Relaxed structures from a DFT study of the gas-phase reaction Si(CH3)3(OCH3) + Si(O)(OSiH3)3 → Si(CH3)3(OCH2) + Si(OH)(OSiH3)3; second reactant: a molecular model of a non-bridging oxygen, surface modeled: silica

They can include metastable forms and fragments. Learned potentials proposed many of the starting structures.

A free molecule (4 C, 11 H, 1 O and 1 Si atoms, doublet), relaxed in ωB97X-D3(BJ):
17
pbc="F F F"
C -1.535 0.055 -1.959
H -2.13 -0.453 -2.722
H -1.166 1.074 -2.126
O -0.843 -0.76 -1.124
Si 0.091 -0.186 0.146
C -1.014 0.7 1.358
H -1.786 0.022 1.755
H -1.524 1.55 0.877
H -0.432 1.09 2.209
C 1.388 0.981 -0.518
H 2.012 0.487 -1.279
H 0.94 1.878 -0.974
H 2.049 1.317 0.297
C 0.865 -1.7 0.896
H 0.093 -2.402 1.247
H 1.498 -1.429 1.757
H 1.495 -2.225 0.161

The products' complex (4 C, 21 H, 5 O and 5 Si atoms, doublet), relaxed in ωB97X-D3(BJ):
35
pbc="F F F"
C 1.744 0.03 1.871
H 2.619 0.69 1.926
H 1.707 -0.884 2.473
H 1.794 -1.062 0.043
O 0.542 0.571 1.576
Si 0.371 2.099 0.86
C 1.144 3.354 2.003
H 2.225 3.19 2.13
H 0.673 3.326 2.998
H 1.009 4.369 1.593
C -1.458 2.361 0.707
H -1.666 3.331 0.229
H -1.938 2.357 1.698
H -1.914 1.568 0.099
C 1.251 2.087 -0.779
H 1.112 3.051 -1.294
H 0.87 1.288 -1.431
H 2.333 1.929 -0.65
O 1.414 -1.531 -0.719
Si -0.183 -1.84 -0.654
O -0.447 -3.063 -1.691
Si 0.523 -4.184 -2.405
H 1.367 -3.546 -3.446
H -0.358 -5.196 -3.038
H 1.391 -4.842 -1.396
O -0.648 -2.237 0.842
Si -1.584 -1.71 2.082
H -0.735 -1.455 3.27
H -2.333 -0.485 1.714
H -2.552 -2.786 2.413
O -1.082 -0.576 -1.157
Si -1.665 -0.158 -2.636
H -0.639 -0.391 -3.685
H -2.002 1.287 -2.589
H -2.885 -0.94 -2.956

The reactants' complex (4 C, 21 H, 5 O and 5 Si atoms, doublet), relaxed in ωB97X-D3(BJ):
35
pbc="F F F"
C 0.455 -1.134 -1.859
H 0.491 -2.216 -2.071
H 1.46 -0.709 -2.021
H -0.252 -0.665 -2.558
O 0.017 -0.881 -0.531
Si 0.482 -1.94 0.702
C 2.332 -2.157 0.647
H 2.836 -1.186 0.764
H 2.661 -2.819 1.465
H 2.665 -2.61 -0.3
C -0.37 -3.572 0.384
H -0.069 -4.026 -0.573
H -1.464 -3.448 0.375
H -0.118 -4.289 1.182
C -0.081 -1.23 2.323
H 0.46 -0.305 2.563
H -1.159 -1.013 2.32
H 0.113 -1.965 3.121
O 1.174 0.997 0.422
Si -0.159 1.819 -0.121
O -0.204 1.915 -1.739
Si 0.811 2.348 -2.954
H 0.446 1.558 -4.156
H 0.661 3.794 -3.25
H 2.219 2.06 -2.582
O 0.087 3.301 0.499
Si -0.362 4.056 1.891
H -0.296 3.11 3.034
H 0.572 5.185 2.12
H -1.747 4.576 1.762
O -1.586 1.271 0.412
Si -2.737 0.261 -0.192
H -4.049 0.93 -0.001
H -2.534 0.001 -1.636
H -2.755 -1.018 0.556
